Relaxed structures from a DFT study of CoCp2 adsorbed on bare NiSi(010), in the setting Pnma, whose b is the shortest axis

They can include metastable forms and reference structures, such as a clean host or a free molecule. Learned potentials proposed many of the starting structures, and made any amorphous part.

A slab (C10CoH10Ni40Si40, net moment 1 μB), relaxed in r2SCAN+rVV10 with the first 32 atoms held:
101
Lattice="10.1792 0 0 0 11.0949 0 0 0 28" pbc="T T F"
Si 4.181 0.468 5
Si 9.271 0.468 5
Si 1.636 2.305 5
Si 6.726 2.305 5
Ni 5.048 3.819 5
Ni 10.138 3.819 5
Ni 2.503 4.502 5
Ni 7.593 4.502 5
Si 4.181 6.016 5
Si 9.271 6.016 5
Si 1.636 7.853 5
Si 6.726 7.853 5
Ni 5.048 9.367 5
Ni 10.138 9.367 5
Ni 2.503 10.049 5
Ni 7.593 10.049 5
Ni 2.586 1.046 6.674
Ni 7.676 1.046 6.674
Ni 0.041 1.728 6.674
Ni 5.131 1.728 6.674
Si 3.453 3.242 6.674
Si 8.543 3.242 6.674
Si 0.908 5.079 6.674
Si 5.998 5.079 6.674
Ni 2.586 6.593 6.674
Ni 7.676 6.593 6.674
Ni 0.041 7.276 6.674
Ni 5.131 7.276 6.674
Si 3.453 8.79 6.674
Si 8.543 8.79 6.674
Si 0.908 10.627 6.674
Si 5.998 10.627 6.674
Si 4.176 5.856 8.212
Si 9.268 5.852 8.195
Si 1.643 8.013 8.2
Si 6.721 8.009 8.199
Ni 10.121 3.734 8.348
Si 9.248 0.545 8.392
Si 4.176 0.556 8.409
Si 1.63 2.225 8.395
Si 6.725 2.204 8.438
Ni 5.03 3.724 8.381
Ni 2.468 4.397 8.392
Ni 7.562 4.407 8.362
Ni 5.019 9.46 8.357
Ni 10.105 9.456 8.352
Ni 2.487 10.137 8.375
Ni 7.569 10.139 8.377
Ni 7.676 6.617 9.641
Ni 0.041 7.257 9.622
Ni 2.574 6.605 9.653
Ni 5.131 7.261 9.658
Si 0.849 5.149 9.944
Si 5.968 5.164 9.911
Si 3.432 8.705 9.923
Si 8.526 8.72 9.914
Ni 0.02 1.696 10.114
Ni 2.544 1.061 10.172
Ni 5.094 1.682 10.224
Si 3.431 3.257 10.201
Si 8.639 3.335 10.174
Si 0.89 10.572 10.156
Si 6.064 10.578 10.171
Ni 7.674 1.111 10.275
Ni 2.447 4.859 11.486
Ni 7.562 4.927 11.486
Ni 5.046 8.972 11.5
Ni 10.096 8.953 11.505
Si 4.129 0.027 11.588
Si 6.689 2.76 11.568
Ni 4.967 4.147 11.576
Si 4.234 6.363 11.573
Si 9.335 6.463 11.59
Si 1.719 7.494 11.59
Si 6.863 7.541 11.589
Ni 2.418 9.722 11.569
Ni 7.6 9.775 11.593
Si 1.505 2.608 11.68
Ni 10.054 4.232 11.692
Si 9.341 0.182 11.765
C 10.005 0.987 13.434
C 1.108 1.902 13.439
H 1.965 1.412 13.906
H 7.883 1.595 14.011
C 8.928 1.883 14.016
C 9.378 3.241 14.038
H 0 0.1 14.057
C 0.635 3.159 14.156
H 8.758 4.12 14.163
H 1.282 4.022 14.265
Co 9.894 2.32 15.684
H 7.71 1.351 17.245
H 10.048 0.029 17.319
C 8.687 1.804 17.32
C 9.928 1.102 17.352
C 0.794 2.068 17.412
C 8.956 3.198 17.403
C 0.183 3.363 17.434
H 8.222 3.988 17.382
H 1.853 1.867 17.453
H 0.709 4.306 17.457

A slab (C10CoH10Ni40Si40, net moment 1.1 μB), relaxed in r2SCAN+rVV10 with the first 32 atoms held:
101
Lattice="10.1792 0 0 0 11.0949 0 0 0 28" pbc="T T F"
Si 4.181 0.468 5
Si 9.271 0.468 5
Si 1.636 2.305 5
Si 6.726 2.305 5
Ni 5.048 3.819 5
Ni 10.138 3.819 5
Ni 2.503 4.502 5
Ni 7.593 4.502 5
Si 4.181 6.016 5
Si 9.271 6.016 5
Si 1.636 7.853 5
Si 6.726 7.853 5
Ni 5.048 9.367 5
Ni 10.138 9.367 5
Ni 2.503 10.049 5
Ni 7.593 10.049 5
Ni 2.586 1.046 6.674
Ni 7.676 1.046 6.674
Ni 0.041 1.728 6.674
Ni 5.131 1.728 6.674
Si 3.453 3.242 6.674
Si 8.543 3.242 6.674
Si 0.908 5.079 6.674
Si 5.998 5.079 6.674
Ni 2.586 6.593 6.674
Ni 7.676 6.593 6.674
Ni 0.041 7.276 6.674
Ni 5.131 7.276 6.674
Si 3.453 8.79 6.674
Si 8.543 8.79 6.674
Si 0.908 10.627 6.674
Si 5.998 10.627 6.674
Si 4.178 5.843 8.197
Si 9.269 5.834 8.187
Si 1.633 8.033 8.188
Si 6.724 8.014 8.193
Si 4.164 0.572 8.423
Si 9.249 0.562 8.404
Si 1.636 2.208 8.417
Si 6.72 2.207 8.433
Ni 5.028 3.722 8.38
Ni 10.123 3.72 8.354
Ni 2.465 4.395 8.371
Ni 7.564 4.397 8.362
Ni 5.015 9.467 8.353
Ni 10.101 9.475 8.374
Ni 7.57 10.143 8.373
Ni 2.482 10.154 8.38
Ni 2.571 6.617 9.599
Ni 7.678 6.601 9.63
Ni 0.036 7.246 9.598
Ni 5.131 7.258 9.625
Si 0.868 5.136 9.943
Si 5.979 5.156 9.911
Si 3.427 8.705 9.91
Si 8.508 8.696 9.904
Ni 2.537 1.095 10.249
Ni 0.027 1.687 10.155
Ni 5.083 1.688 10.233
Si 3.43 3.296 10.201
Si 8.638 3.343 10.201
Si 0.902 10.581 10.19
Si 6.046 10.571 10.167
Ni 7.65 1.11 10.256
Ni 7.556 4.938 11.531
Ni 2.495 4.978 11.489
Ni 5.028 8.943 11.497
Ni 10.08 8.922 11.483
Si 4.132 0.015 11.605
Si 6.69 2.75 11.613
Ni 4.978 4.16 11.577
Si 4.297 6.402 11.581
Si 9.349 6.433 11.566
Si 6.808 7.439 11.601
Si 1.712 7.46 11.554
Ni 2.421 9.691 11.584
Ni 7.52 9.666 11.6
Si 9.203 0.073 11.676
Ni 10.087 4.22 11.706
Si 1.588 2.751 11.762
H 9.406 1.964 13.132
H 1.62 0.362 13.237
C 9.571 0.883 13.427
C 0.74 0.42 13.873
Co 0.826 2.561 13.892
H 0.903 5.449 13.928
C 8.646 0.341 14.424
H 7.59 0.574 14.448
H 3.157 4.067 14.465
C 0.965 4.557 14.532
C 2.171 3.831 14.837
C 0.535 10.649 14.944
C 10.072 3.935 15.222
H 9.035 4.231 15.164
C 9.338 10.615 15.28
H 1.308 10.042 15.397
C 1.827 2.783 15.722
C 0.419 2.833 15.945
H 2.503 2.039 16.113
H 8.904 10.031 16.08
H 10.026 2.126 16.527

A slab (C10CoH10Ni40Si40, net moment 1 μB), relaxed in r2SCAN+rVV10 with the first 32 atoms held:
101
Lattice="10.1792 0 0 0 11.0949 0 0 0 28" pbc="T T F"
Si 4.181 0.468 5
Si 9.271 0.468 5
Si 1.636 2.305 5
Si 6.726 2.305 5
Ni 5.048 3.819 5
Ni 10.138 3.819 5
Ni 2.503 4.502 5
Ni 7.593 4.502 5
Si 4.181 6.016 5
Si 9.271 6.016 5
Si 1.636 7.853 5
Si 6.726 7.853 5
Ni 5.048 9.367 5
Ni 10.138 9.367 5
Ni 2.503 10.049 5
Ni 7.593 10.049 5
Ni 2.586 1.046 6.674
Ni 7.676 1.046 6.674
Ni 0.041 1.728 6.674
Ni 5.131 1.728 6.674
Si 3.453 3.242 6.674
Si 8.543 3.242 6.674
Si 0.908 5.079 6.674
Si 5.998 5.079 6.674
Ni 2.586 6.593 6.674
Ni 7.676 6.593 6.674
Ni 0.041 7.276 6.674
Ni 5.131 7.276 6.674
Si 3.453 8.79 6.674
Si 8.543 8.79 6.674
Si 0.908 10.627 6.674
Si 5.998 10.627 6.674
Si 4.189 0.31 8.211
Si 9.262 0.309 8.192
Si 1.644 2.47 8.2
Si 6.713 2.456 8.208
Ni 7.554 9.961 8.344
Ni 5.013 3.92 8.386
Ni 10.109 3.913 8.36
Ni 2.486 4.592 8.376
Ni 7.577 4.589 8.364
Si 4.169 6.111 8.41
Si 9.254 6.097 8.399
Si 1.63 7.776 8.395
Si 6.722 7.752 8.436
Ni 5.029 9.273 8.382
Ni 10.119 9.284 8.354
Ni 2.479 9.95 8.376
Ni 2.593 1.062 9.647
Ni 0.044 1.706 9.616
Ni 7.671 1.062 9.653
Ni 5.121 1.712 9.676
Si 8.521 3.165 9.906
Si 0.888 10.712 9.899
Si 5.973 10.697 9.923
Si 3.397 3.168 9.968
Ni 0.017 7.252 10.13
Si 8.577 8.857 10.141
Si 0.912 5.013 10.172
Si 6.11 5.035 10.156
Ni 2.534 6.625 10.181
Ni 5.1 7.246 10.218
Si 3.418 8.819 10.212
Ni 7.681 6.663 10.283
Ni 5.067 3.449 11.473
Ni 10.087 3.38 11.49
Si 4.131 5.549 11.468
Ni 2.428 10.428 11.515
Ni 7.574 10.456 11.505
Si 4.253 0.788 11.584
Si 9.343 0.893 11.595
Si 1.696 1.902 11.581
Si 6.866 1.988 11.6
Ni 7.61 4.216 11.603
Ni 4.973 9.671 11.58
Ni 10.052 9.754 11.563
Ni 2.398 4.162 11.683
Si 1.488 8.168 11.722
Si 6.703 8.282 11.651
Si 9.347 5.72 11.758
C 10.157 6.305 13.453
C 1.204 7.296 13.455
C 1.977 5.082 14.006
C 2.338 6.469 14.018
H 9.318 6.735 14.013
H 3.362 6.831 14.014
H 2.648 4.237 14.142
C 0.545 5.063 14.117
H 0.993 8.16 14.098
H 10.145 4.148 14.191
Co 1.399 5.934 15.667
C 2.543 6.527 17.322
C 1.25 7.125 17.349
H 3.48 7.06 17.263
H 1.041 8.184 17.328
H 0.554 3.851 17.407
H 3.186 4.388 17.364
C 1.001 4.834 17.399
C 2.389 5.115 17.387
C 0.287 6.075 17.386
H 9.393 6.189 17.419

A slab (C10CoH10Ni40Si40, net moment 0.8 μB), relaxed in r2SCAN+rVV10 with the first 32 atoms held:
101
Lattice="10.1792 0 0 0 11.0949 0 0 0 28" pbc="T T F"
Si 4.181 0.468 5
Si 9.271 0.468 5
Si 1.636 2.305 5
Si 6.726 2.305 5
Ni 5.048 3.819 5
Ni 10.138 3.819 5
Ni 2.503 4.502 5
Ni 7.593 4.502 5
Si 4.181 6.016 5
Si 9.271 6.016 5
Si 1.636 7.853 5
Si 6.726 7.853 5
Ni 5.048 9.367 5
Ni 10.138 9.367 5
Ni 2.503 10.049 5
Ni 7.593 10.049 5
Ni 2.586 1.046 6.674
Ni 7.676 1.046 6.674
Ni 0.041 1.728 6.674
Ni 5.131 1.728 6.674
Si 3.453 3.242 6.674
Si 8.543 3.242 6.674
Si 0.908 5.079 6.674
Si 5.998 5.079 6.674
Ni 2.586 6.593 6.674
Ni 7.676 6.593 6.674
Ni 0.041 7.276 6.674
Ni 5.131 7.276 6.674
Si 3.453 8.79 6.674
Si 8.543 8.79 6.674
Si 0.908 10.627 6.674
Si 5.998 10.627 6.674
Si 4.186 5.857 8.2
Si 9.268 5.865 8.207
Si 1.632 8.011 8.202
Si 6.724 8.008 8.211
Ni 2.47 4.412 8.34
Si 4.16 0.563 8.415
Si 9.264 0.567 8.425
Si 1.616 2.217 8.41
Si 6.718 2.216 8.415
Ni 5.032 3.731 8.371
Ni 10.113 3.734 8.376
Ni 7.564 4.415 8.35
Ni 5.012 9.465 8.383
Ni 10.11 9.464 8.362
Ni 2.481 10.139 8.385
Ni 7.581 10.14 8.355
Ni 2.585 6.6 9.629
Ni 7.676 6.615 9.667
Ni 0.039 7.257 9.655
Ni 5.121 7.256 9.653
Si 0.888 5.149 9.925
Si 5.982 5.153 9.924
Si 8.517 8.722 9.921
Si 3.39 8.704 9.958
Ni 2.532 1.117 10.221
Ni 7.644 1.108 10.231
Ni 5.089 1.695 10.214
Ni 10.176 1.676 10.248
Si 3.478 3.339 10.16
Si 8.562 3.324 10.173
Si 0.965 10.531 10.204
Si 6.086 10.555 10.159
Si 4.127 0.002 11.495
Ni 2.47 4.957 11.548
Ni 10.091 8.927 11.536
Ni 5.032 8.958 11.488
Si 9.223 0.027 11.65
Si 1.582 2.783 11.62
Ni 4.978 4.166 11.604
Ni 10.053 4.19 11.613
Ni 7.55 4.934 11.55
Si 4.296 6.39 11.61
Si 9.347 6.413 11.613
Si 1.695 7.41 11.571
Si 6.817 7.465 11.622
Ni 7.533 9.682 11.634
Si 6.682 2.743 11.661
Ni 2.421 9.645 11.736
H 1.174 0.946 13.953
H 1.284 9.361 14.08
C 2.135 10.026 14.111
C 2.058 0.359 14.158
C 3.361 0.878 14.436
H 3.631 1.924 14.471
C 3.454 9.673 14.546
H 3.824 8.667 14.675
C 4.223 10.87 14.682
H 5.271 10.924 14.932
Co 2.658 10.861 16.015
H 0.392 1.044 17.041
H 0.501 9.452 17.182
C 1.251 0.458 17.329
C 1.304 10.135 17.414
C 2.534 0.982 17.695
H 2.807 2.026 17.713
H 3.022 8.774 17.846
C 2.639 9.779 17.75
C 3.391 10.983 17.954
H 4.437 11.039 18.212

A slab (C10CoH10Ni40Si40, net moment 0.8 μB), relaxed in rev-vdW-DF2 with the first 32 atoms held:
101
Lattice="10.2708 0 0 0 11.1947 0 0 0 28.252" pbc="T T F"
Si 4.219 0.472 5.045
Si 9.354 0.472 5.045
Si 1.651 2.326 5.045
Si 6.787 2.326 5.045
Ni 5.093 3.853 5.045
Ni 10.229 3.853 5.045
Ni 2.526 4.543 5.045
Ni 7.661 4.543 5.045
Si 4.219 6.07 5.045
Si 9.354 6.07 5.045
Si 1.651 7.924 5.045
Si 6.787 7.924 5.045
Ni 5.093 9.451 5.045
Ni 10.229 9.451 5.045
Ni 2.526 10.139 5.045
Ni 7.661 10.139 5.045
Ni 2.609 1.055 6.734
Ni 7.745 1.055 6.734
Ni 0.041 1.744 6.734
Ni 5.177 1.744 6.734
Si 3.484 3.271 6.734
Si 8.62 3.271 6.734
Si 0.916 5.125 6.734
Si 6.052 5.125 6.734
Ni 2.609 6.652 6.734
Ni 7.745 6.652 6.734
Ni 0.041 7.341 6.734
Ni 5.177 7.341 6.734
Si 3.484 8.869 6.734
Si 8.62 8.869 6.734
Si 0.916 10.723 6.734
Si 6.052 10.723 6.734
Si 9.333 5.987 8.331
Si 1.648 8.006 8.343
Si 6.755 7.99 8.343
Si 4.2 0.514 8.445
Si 9.323 0.522 8.45
Si 1.632 2.284 8.445
Ni 5.08 3.804 8.417
Ni 10.213 3.81 8.411
Ni 2.507 4.489 8.448
Ni 7.634 4.49 8.413
Si 4.21 6.001 8.362
Ni 5.073 9.494 8.413
Ni 10.209 9.506 8.423
Ni 2.512 10.182 8.429
Ni 7.643 10.188 8.425
Si 6.778 2.266 8.472
Ni 2.603 6.67 9.929
Ni 7.729 6.664 9.902
Ni 0.034 7.327 9.877
Si 6.034 5.149 10.044
Si 0.88 5.183 10.039
Ni 5.181 7.313 9.973
Si 8.6 8.82 10.017
Si 3.502 8.827 10.055
Ni 2.588 1.071 10.189
Ni 0.027 1.732 10.169
Ni 5.165 1.711 10.192
Si 3.489 3.251 10.182
Si 8.661 3.313 10.172
Si 0.914 10.714 10.178
Si 6.099 10.713 10.164
Ni 7.755 1.106 10.278
Ni 2.458 4.671 11.566
Ni 7.625 4.737 11.605
Ni 10.176 9.241 11.578
Ni 5.113 9.291 11.62
Ni 2.478 9.983 11.64
Ni 7.665 10.007 11.646
Si 4.208 0.21 11.713
Si 6.761 2.593 11.732
Ni 5.025 3.999 11.669
Ni 10.145 4.111 11.691
Si 4.209 6.152 11.716
Si 9.348 6.307 11.728
Si 1.688 7.819 11.704
Si 6.897 7.826 11.736
Si 9.422 0.282 11.832
Si 1.545 2.516 11.775
C 10.106 0.971 13.566
C 1.172 1.795 13.562
H 2.032 1.225 13.945
H 10.224 0.02 14.117
H 8.034 1.685 14.23
C 9.104 1.902 14.21
C 9.661 3.215 14.325
C 0.819 3.032 14.362
H 1.531 3.848 14.499
H 9.111 4.134 14.527
Co 10.198 2.078 15.856
H 9.916 10.834 17.249
C 10.041 0.711 17.388
H 2.01 0.973 17.41
C 1.019 1.415 17.468
H 7.923 1.455 17.458
C 8.988 1.67 17.502
C 0.726 2.805 17.633
C 9.577 2.961 17.663
H 1.457 3.606 17.704
H 9.041 3.903 17.747

A slab (C10CoH10Ni40Si40, net moment 0.9 μB), relaxed in vdW-DF2 with the first 32 atoms held:
101
Lattice="10.5823 0 0 0 11.5342 0 0 0 29.1088" pbc="T T F"
Si 4.347 0.486 5.198
Si 9.638 0.486 5.198
Si 1.701 2.396 5.198
Si 6.992 2.396 5.198
Ni 5.248 3.97 5.198
Ni 10.54 3.97 5.198
Ni 2.602 4.68 5.198
Ni 7.894 4.68 5.198
Si 4.347 6.254 5.198
Si 9.638 6.254 5.198
Si 1.701 8.164 5.198
Si 6.992 8.164 5.198
Ni 5.248 9.738 5.198
Ni 10.54 9.738 5.198
Ni 2.602 10.447 5.198
Ni 7.894 10.447 5.198
Ni 2.688 1.087 6.938
Ni 7.98 1.087 6.938
Ni 0.043 1.796 6.938
Ni 5.334 1.796 6.938
Si 3.59 3.37 6.938
Si 8.881 3.37 6.938
Si 0.944 5.28 6.938
Si 6.236 5.28 6.938
Ni 2.688 6.854 6.938
Ni 7.98 6.854 6.938
Ni 0.043 7.564 6.938
Ni 5.334 7.564 6.938
Si 3.59 9.138 6.938
Si 8.881 9.138 6.938
Si 0.944 11.048 6.938
Si 6.236 11.048 6.938
Ni 5.256 3.976 8.649
Si 4.32 6.211 8.636
Si 9.597 6.207 8.613
Si 1.674 8.213 8.625
Si 6.942 8.198 8.62
Si 4.313 0.476 8.65
Si 9.599 0.491 8.666
Si 1.67 2.402 8.662
Si 6.978 2.387 8.679
Ni 10.541 3.982 8.654
Ni 2.61 4.629 8.697
Ni 7.885 4.636 8.651
Ni 5.249 9.778 8.654
Ni 10.542 9.794 8.688
Ni 2.61 10.432 8.668
Ni 7.896 10.44 8.664
Si 0.937 5.372 10.331
Ni 2.667 6.898 10.329
Ni 7.925 6.888 10.3
Ni 0.003 7.524 10.284
Si 8.854 9.061 10.337
Ni 2.667 1.139 10.425
Ni 5.322 1.741 10.384
Ni 0.016 1.769 10.415
Si 3.619 3.296 10.424
Si 8.89 3.334 10.395
Si 6.231 5.313 10.366
Ni 5.308 7.496 10.362
Si 3.632 9.073 10.368
Si 0.96 11.129 10.427
Si 6.284 11.096 10.408
Ni 7.973 1.158 10.513
Ni 2.534 4.663 11.833
Ni 10.499 9.685 11.797
Ni 5.206 4.023 11.935
Ni 10.466 4.122 11.858
Ni 7.859 4.704 11.885
Ni 5.268 9.721 11.892
Ni 2.594 10.381 11.881
Ni 7.907 10.392 11.907
Si 4.344 0.31 12.035
Si 1.681 8.251 12.016
Si 1.562 2.533 12.111
Si 6.948 2.562 12.104
Si 4.287 6.148 12.054
Si 9.571 6.257 12.06
Si 7.027 8.243 12.07
Si 9.692 0.342 12.152
C 10.422 0.938 13.921
C 1.204 1.749 13.91
H 2.055 1.131 14.204
H 10.566 11.49 14.387
C 9.484 1.826 14.729
H 8.42 1.637 14.788
C 0.921 2.912 14.854
C 10.083 3.103 14.954
H 1.643 3.705 15.006
H 9.572 4.006 15.257
Co 0.108 1.836 16.397
H 0.44 10.81 17.678
C 0.316 0.324 17.903
H 2.426 1.1 17.928
C 1.369 1.292 18.02
H 8.677 0.541 18.073
C 9.654 0.996 18.112
C 0.763 2.559 18.325
C 9.931 2.373 18.39
H 1.286 3.491 18.469
H 9.198 3.142 18.577
